Relaxed structures from a DFT study of these cases:
- a 2-atom Rh cluster on bare AlN(10-10)
- a single Rh adatom on bare AlN(10-10)
- a 3-atom Rh cluster on bare AlN(10-10)
- a 4-atom Rh cluster on bare AlN(10-10)
- a 5-atom Rh cluster on bare AlN(10-10)
- a 6-atom Rh cluster on bare AlN(10-10)

They can include metastable forms and reference structures, such as a clean host or a free molecule. Learned potentials proposed many of the starting structures, and made any amorphous part.

A slab (Al48N48Rh6, net moment 3.7 μB), relaxed in PBEsol with the first 48 atoms held:
102
Lattice="10.556 0 0 -4.6852 8.7729 0 0 0 27.4" pbc="T T F"
N 8.3 0.931 2
N 0.482 2.393 2
N 3.22 3.856 2
N 5.958 5.318 2
N -1.861 6.78 2
N 0.877 8.242 2
Al 1.306 0.851 2.201
Al 4.044 2.313 2.201
Al 6.782 3.775 2.201
Al -1.037 5.237 2.201
Al 1.701 6.699 2.201
Al 4.439 8.161 2.201
Al 6.656 0.716 2.763
N 3.024 0.928 2.84
Al -1.162 2.178 2.763
N 5.762 2.39 2.84
Al 1.576 3.64 2.763
N -2.057 3.853 2.84
Al 4.313 5.102 2.763
N 0.681 5.315 2.84
Al -3.505 6.564 2.763
N 3.419 6.777 2.84
Al -0.767 8.026 2.763
N -4.399 8.239 2.84
N 6.92 0.221 4.64
N -0.898 1.683 4.64
N 1.84 3.146 4.64
N 4.577 4.608 4.64
N -3.241 6.07 4.64
N -0.503 7.532 4.64
Al -0.01 0.019 4.68
Al 2.728 1.482 4.68
Al 5.466 2.944 4.68
Al -2.352 4.406 4.68
Al 0.386 5.868 4.68
Al 3.124 7.33 4.68
Al 5.277 0.003 5.512
N 1.644 0.218 5.535
Al 8.015 1.465 5.512
N 4.381 1.681 5.535
Al 0.197 2.927 5.512
N 7.119 3.143 5.535
Al 2.935 4.389 5.512
N -0.699 4.605 5.535
Al 5.672 5.852 5.512
N 2.039 6.067 5.535
Al -2.146 7.314 5.512
N 4.776 7.529 5.535
Al 1.353 0.738 7.326
N 8.285 0.955 7.346
Al 4.112 2.211 7.327
N 0.467 2.417 7.322
N 3.209 3.881 7.323
Al -0.977 5.13 7.348
N 5.946 5.343 7.346
Al 1.757 6.59 7.348
N -1.873 6.797 7.313
N 0.869 8.262 7.313
Al 6.851 3.665 7.355
Al 4.491 8.042 7.355
Al 6.625 0.723 8.228
N 3.014 0.947 8.158
Al -1.168 2.217 8.221
N 5.75 2.411 8.23
Al 1.552 3.684 8.199
Al 4.284 5.129 8.221
N 0.665 5.345 8.241
Al -3.494 6.594 8.228
Al -0.779 8.049 8.193
N -4.41 8.26 8.23
N -2.058 3.89 8.259
N 3.388 6.799 8.26
Al 2.727 1.485 9.922
N 9.662 1.671 10.05
N 1.837 3.15 9.976
N -0.491 7.509 9.958
N 6.898 0.174 10.069
Al 5.523 2.952 10.056
Al 8.225 4.36 10.12
N 4.586 4.597 10.05
Al 0.407 5.829 10.073
N -3.189 6.062 10.068
Al 3.15 7.287 10.121
Al 5.823 8.75 10.056
Al 7.942 1.552 10.694
Al 5.641 5.961 10.694
N 1.668 0.205 10.754
N 4.379 1.653 10.755
N 7.129 3.12 10.911
N 4.79 7.508 10.911
Al 0.263 2.854 10.974
Al 2.959 4.293 10.974
N -0.649 4.508 10.989
N 2.091 5.972 10.99
Al -2.077 7.337 10.965
Al 0.534 8.731 10.965
Rh 1.605 1.064 12.518
Rh 3.699 2.182 12.518
Rh -0.853 5.756 12.59
Rh 1.166 6.834 12.591
Rh 4.783 0.116 13.453
Rh -1.967 7.787 13.453

A slab (Al48N48Rh6, net moment 4 μB), relaxed in rev-vdW-DF2 with the first 48 atoms held:
102
Lattice="10.556 0 0 -4.6852 8.7729 0 0 0 27.4" pbc="T T F"
N 8.3 0.931 2
N 0.482 2.393 2
N 3.22 3.856 2
N 5.958 5.318 2
N -1.861 6.78 2
N 0.877 8.242 2
Al 1.306 0.851 2.201
Al 4.044 2.313 2.201
Al 6.782 3.775 2.201
Al -1.037 5.237 2.201
Al 1.701 6.699 2.201
Al 4.439 8.161 2.201
Al 6.656 0.716 2.763
N 3.024 0.928 2.84
Al -1.162 2.178 2.763
N 5.762 2.39 2.84
Al 1.576 3.64 2.763
N -2.057 3.853 2.84
Al 4.313 5.102 2.763
N 0.681 5.315 2.84
Al -3.505 6.564 2.763
N 3.419 6.777 2.84
Al -0.767 8.026 2.763
N -4.399 8.239 2.84
N 6.92 0.221 4.64
N -0.898 1.683 4.64
N 1.84 3.146 4.64
N 4.577 4.608 4.64
N -3.241 6.07 4.64
N -0.503 7.532 4.64
Al -0.01 0.019 4.68
Al 2.728 1.482 4.68
Al 5.466 2.944 4.68
Al -2.352 4.406 4.68
Al 0.386 5.868 4.68
Al 3.124 7.33 4.68
Al 5.277 0.003 5.512
N 1.644 0.218 5.535
Al 8.015 1.465 5.512
N 4.381 1.681 5.535
Al 0.197 2.927 5.512
N 7.119 3.143 5.535
Al 2.935 4.389 5.512
N -0.699 4.605 5.535
Al 5.672 5.852 5.512
N 2.039 6.067 5.535
Al -2.146 7.314 5.512
N 4.776 7.529 5.535
Al 1.355 0.736 7.334
Al 4.111 2.209 7.334
N 0.467 2.416 7.328
N 3.209 3.881 7.328
N -1.873 6.798 7.322
N 0.868 8.262 7.322
N 8.285 0.954 7.35
Al 6.85 3.664 7.361
Al -0.978 5.129 7.352
N 5.947 5.343 7.35
Al 1.758 6.59 7.352
Al 4.493 8.042 7.361
Al 6.627 0.724 8.239
N 3.014 0.946 8.176
Al -1.169 2.216 8.231
N 5.749 2.411 8.243
Al 1.553 3.682 8.211
Al 4.286 5.129 8.232
N 0.665 5.344 8.246
Al -3.496 6.593 8.239
Al -0.778 8.046 8.213
N -4.41 8.261 8.243
N -2.06 3.889 8.269
N 3.39 6.8 8.269
Al 2.728 1.482 9.946
N 1.838 3.148 9.993
N -0.49 7.508 9.991
N 6.898 0.176 10.086
N 9.66 1.669 10.064
Al 5.52 2.948 10.076
Al 8.221 4.361 10.133
N 4.589 4.598 10.064
Al 0.407 5.828 10.08
N -3.191 6.063 10.086
Al 3.151 7.29 10.133
Al 5.828 8.75 10.076
Al 7.945 1.548 10.732
Al 5.643 5.956 10.732
N 1.668 0.21 10.787
N 4.375 1.655 10.787
N 7.129 3.119 10.931
N 4.791 7.508 10.931
Al 0.26 2.854 10.992
Al 2.96 4.296 10.992
N -0.647 4.514 10.984
N 2.085 5.973 10.984
Al -2.083 7.335 10.995
Al 0.539 8.735 10.995
Rh 1.58 1.082 12.575
Rh 3.699 2.214 12.575
Rh -0.849 5.688 12.661
Rh 1.222 6.794 12.661
Rh 4.827 0.092 13.475
Rh -1.97 7.738 13.475

A slab (Al48N48Rh6, net moment 4 μB), relaxed in PBEsol with the first 48 atoms held:
102
Lattice="10.556 0 0 -4.6852 8.7729 0 0 0 27.4" pbc="T T F"
N 8.3 0.931 2
N 0.482 2.393 2
N 3.22 3.856 2
N 5.958 5.318 2
N -1.861 6.78 2
N 0.877 8.242 2
Al 1.306 0.851 2.201
Al 4.044 2.313 2.201
Al 6.782 3.775 2.201
Al -1.037 5.237 2.201
Al 1.701 6.699 2.201
Al 4.439 8.161 2.201
Al 6.656 0.716 2.763
N 3.024 0.928 2.84
Al -1.162 2.178 2.763
N 5.762 2.39 2.84
Al 1.576 3.64 2.763
N -2.057 3.853 2.84
Al 4.313 5.102 2.763
N 0.681 5.315 2.84
Al -3.505 6.564 2.763
N 3.419 6.777 2.84
Al -0.767 8.026 2.763
N -4.399 8.239 2.84
N 6.92 0.221 4.64
N -0.898 1.683 4.64
N 1.84 3.146 4.64
N 4.577 4.608 4.64
N -3.241 6.07 4.64
N -0.503 7.532 4.64
Al -0.01 0.019 4.68
Al 2.728 1.482 4.68
Al 5.466 2.944 4.68
Al -2.352 4.406 4.68
Al 0.386 5.868 4.68
Al 3.124 7.33 4.68
Al 5.277 0.003 5.512
N 1.644 0.218 5.535
Al 8.015 1.465 5.512
N 4.381 1.681 5.535
Al 0.197 2.927 5.512
N 7.119 3.143 5.535
Al 2.935 4.389 5.512
N -0.699 4.605 5.535
Al 5.672 5.852 5.512
N 2.039 6.067 5.535
Al -2.146 7.314 5.512
N 4.776 7.529 5.535
N 8.279 0.941 7.307
N 0.468 2.409 7.283
N 3.222 3.88 7.301
Al -0.978 5.131 7.349
N 5.936 5.332 7.328
N -1.869 6.804 7.336
N 0.887 8.272 7.341
Al 1.366 0.732 7.353
Al 4.11 2.193 7.357
Al 6.83 3.653 7.359
Al 1.773 6.595 7.364
Al 4.495 8.042 7.361
Al 9.356 2.23 8.143
Al 1.547 3.692 8.123
Al 6.669 0.75 8.249
N 3.026 0.924 8.247
N -2.081 3.905 8.227
Al 4.29 5.119 8.216
N 0.658 5.366 8.25
Al 7.038 6.567 8.194
Al -0.757 8.041 8.196
N 6.151 8.235 8.249
N 5.74 2.405 8.274
N 3.408 6.803 8.303
N 1.856 3.132 9.835
N 9.646 1.677 9.865
N 4.61 4.587 10.027
Al 10.515 0.038 10.06
N 6.934 0.205 10.092
Al 2.728 1.499 10.064
Al 5.544 2.919 10.149
Al 8.225 4.299 10.12
Al 0.431 5.79 10.141
N 7.332 6.027 10.058
N -0.473 7.508 10.075
Al 3.098 7.281 10.18
Al 5.229 0.13 10.733
Al 0.224 2.893 10.697
Al 5.628 5.918 10.743
Al -2.195 7.399 10.681
Al 2.92 4.307 10.816
N 1.645 0.195 10.891
N 7.165 3.078 10.943
N -0.682 4.542 10.932
Al 8.11 1.503 10.979
N 4.359 1.696 11.009
N 2.062 5.986 11.003
N 4.794 7.518 11.009
Rh 9.447 0.099 12.522
Rh 0.985 1.398 12.493
Rh 3.19 2.565 12.607
Rh -0.236 3.693 12.864
Rh 1.978 4.849 12.907
Rh 1.505 2.969 14.417

A slab (Al48N48Rh6, net moment 4 μB), relaxed in rev-vdW-DF2 with the first 48 atoms held:
102
Lattice="10.556 0 0 -4.6852 8.7729 0 0 0 27.4" pbc="T T F"
N 8.3 0.931 2
N 0.482 2.393 2
N 3.22 3.856 2
N 5.958 5.318 2
N -1.861 6.78 2
N 0.877 8.242 2
Al 1.306 0.851 2.201
Al 4.044 2.313 2.201
Al 6.782 3.775 2.201
Al -1.037 5.237 2.201
Al 1.701 6.699 2.201
Al 4.439 8.161 2.201
Al 6.656 0.716 2.763
N 3.024 0.928 2.84
Al -1.162 2.178 2.763
N 5.762 2.39 2.84
Al 1.576 3.64 2.763
N -2.057 3.853 2.84
Al 4.313 5.102 2.763
N 0.681 5.315 2.84
Al -3.505 6.564 2.763
N 3.419 6.777 2.84
Al -0.767 8.026 2.763
N -4.399 8.239 2.84
N 6.92 0.221 4.64
N -0.898 1.683 4.64
N 1.84 3.146 4.64
N 4.577 4.608 4.64
N -3.241 6.07 4.64
N -0.503 7.532 4.64
Al -0.01 0.019 4.68
Al 2.728 1.482 4.68
Al 5.466 2.944 4.68
Al -2.352 4.406 4.68
Al 0.386 5.868 4.68
Al 3.124 7.33 4.68
Al 5.277 0.003 5.512
N 1.644 0.218 5.535
Al 8.015 1.465 5.512
N 4.381 1.681 5.535
Al 0.197 2.927 5.512
N 7.119 3.143 5.535
Al 2.935 4.389 5.512
N -0.699 4.605 5.535
Al 5.672 5.852 5.512
N 2.039 6.067 5.535
Al -2.146 7.314 5.512
N 4.776 7.529 5.535
N 8.28 0.942 7.315
N 0.467 2.41 7.292
N 3.22 3.88 7.309
N 5.937 5.332 7.335
N -1.869 6.803 7.341
N 0.885 8.271 7.346
Al 1.366 0.733 7.356
Al 4.11 2.194 7.362
Al 6.832 3.653 7.365
Al -0.977 5.128 7.355
Al 1.773 6.593 7.369
Al 4.495 8.042 7.365
Al 1.549 3.688 8.146
Al 9.359 2.226 8.165
N -2.08 3.902 8.242
Al 4.291 5.118 8.229
Al 7.038 6.568 8.206
Al -0.759 8.041 8.207
Al 6.668 0.749 8.258
N 3.025 0.926 8.255
N 5.741 2.406 8.283
N 0.659 5.364 8.26
N 3.409 6.803 8.309
N 6.151 8.237 8.256
N 9.647 1.674 9.897
N 1.855 3.13 9.868
N 4.608 4.587 10.047
Al 10.519 0.034 10.071
N 6.933 0.205 10.105
Al 2.73 1.494 10.074
Al 8.225 4.304 10.139
N 7.331 6.03 10.078
N -0.476 7.509 10.093
Al 5.541 2.919 10.164
Al 0.43 5.795 10.152
Al 3.1 7.283 10.188
Al 0.223 2.893 10.74
Al -2.193 7.395 10.725
Al 5.234 0.122 10.769
Al 5.631 5.909 10.782
N 1.644 0.198 10.91
Al 2.919 4.309 10.853
N -0.677 4.545 10.944
Al 8.102 1.499 11.008
N 4.359 1.692 11.017
N 7.164 3.079 10.96
N 2.062 5.989 11.008
N 4.797 7.519 11.018
Rh 9.417 0.082 12.58
Rh 0.98 1.398 12.553
Rh 3.21 2.572 12.669
Rh -0.242 3.726 12.919
Rh 2.003 4.883 12.967
Rh 1.507 2.992 14.497
